Relaxed crystal structures

CaZnSi2O6 (C2/c), relaxed in PBE:
{"group": "C2/c", "cell": {"a": 9.962, "b": 9.093, "c": 5.329, "beta": 106.61}, "sites": [["Ca", "4e", 0, 0.2035, 0.25], ["Zn", "4e", 0, 0.5964, 0.25], ["Si", "8f", 0.2138, 0.092, 0.768], ["O", "8f", 0.1162, 0.4105, 0.1436], ["O", "8f", 0.1388, 0.2471, 0.6767], ["O", "8f", 0.1509, 0.0162, -0.0005]]}

CaMgSi2O6 (C2/c), relaxed in PBE:
{"group": "C2/c", "cell": {"a": 9.89, "b": 9.026, "c": 5.331, "beta": 106.51}, "sites": [["Ca", "4e", 0, 0.2012, 0.25], ["Mg", "4e", 0, 0.5927, 0.25], ["Si", "8f", 0.2138, 0.0931, 0.7666], ["O", "8f", 0.1155, 0.412, 0.143], ["O", "8f", 0.1373, 0.2491, 0.6795], ["O", "8f", 0.1501, 0.0148, -0.0033]]}

Li2CaSiO4 (I-42m), relaxed in PBE:
{"group": "I-42m", "cell": {"a": 5.047, "c": 6.659}, "sites": [["Si", "2a", 0, 0, 0], ["Ca", "2b", 0, 0, 0.5], ["Li", "4d", 0, 0.5, 0.25], ["O", "8i", 0.1921, 0.1921, 0.1394]]}

CaAl2SiO6 (C2), relaxed in PBE:
{"group": "C2", "cell": {"a": 9.725, "b": 8.72, "c": 5.339, "beta": 106.24}, "sites": [["Ca", "2a", 0, 0.193, 0], ["Ca", "2b", 0, 0.8141, 0.5], ["Al", "2a", 0, 0.594, 0], ["Al", "2b", 0, 0.412, 0.5], ["Si", "4c", 0.2093, 0.0988, 0.533], ["Al", "4c", 0.2149, 0.9045, 0.0379], ["O", "4c", 0.0956, 0.4207, 0.8624], ["O", "4c", 0.1134, 0.5856, 0.3822], ["O", "4c", 0.1386, 0.2672, 0.4467], ["O", "4c", 0.1276, 0.7334, 0.928], ["O", "4c", 0.1464, 0.0273, 0.7618], ["O", "4c", 0.1431, 0.9902, 0.2743]]}

CaSi2O5 (C2/c), relaxed in PBE:
{"group": "C2/c", "cell": {"a": 6.441, "b": 8.465, "c": 6.637, "beta": 113.65}, "sites": [["Ca", "4e", 0, 0.1721, 0.25], ["Si", "4b", 0.5, 0, 0.5], ["Si", "4e", 0, 0.1854, 0.75], ["O", "4e", 0.5, 0.0596, 0.75], ["O", "8f", 0.1976, 0.0655, 0.911], ["O", "8f", 0.4052, 0.201, 0.3969]]}

CaSiB2O6 (P1), relaxed in PBE:
{"group": "P1", "cell": {"a": 4.916, "b": 4.954, "c": 4.466, "alpha": 94.67, "beta": 91.67, "gamma": 107.98}, "sites": [["Ca", "1a", 0.64, 0.64, 0.64], ["Si", "1a", 0.2352, 0.9943, 0.1377], ["B", "1a", 0.0155, 0.4071, 0.9746], ["B", "1a", 0.8145, 0.1658, 0.423], ["O", "1a", 0.5215, 0.9632, 0.3061], ["O", "1a", 0.2696, 0.2974, 0.9858], ["O", "1a", 0.8931, 0.4166, 0.2672], ["O", "1a", 0.1186, 0.7099, 0.8885], ["O", "1a", 0.7887, 0.2359, 0.7467], ["O", "1a", 1.0005, 0.9883, 0.3902]]}

CaSiB2O6 (I4/m), relaxed in PBE:
{"group": "I4/m", "cell": {"a": 6.766, "c": 8.529}, "sites": [["Ca", "4e", 0, 0, 0.2546], ["Si", "4d", 0, 0.5, 0.25], ["B", "8h", 0.2717, 0.1201, 0], ["O", "8h", 0.2329, 0.9088, 0], ["O", "16i", 0.3912, 0.1725, 0.1436]]}

CaSiB2O6 (Ibam), relaxed in PBE:
{"group": "Ibam", "cell": {"a": 6.731, "b": 8.681, "c": 8.057}, "sites": [["Ca", "4a", 0, 0, 0.25], ["Si", "4b", 0.5, 0, 0.25], ["B", "8j", 0.1245, 0.3028, 0], ["O", "8j", 0.0749, 0.1565, 0], ["O", "16k", 0.154, 0.3924, 0.1459]]}
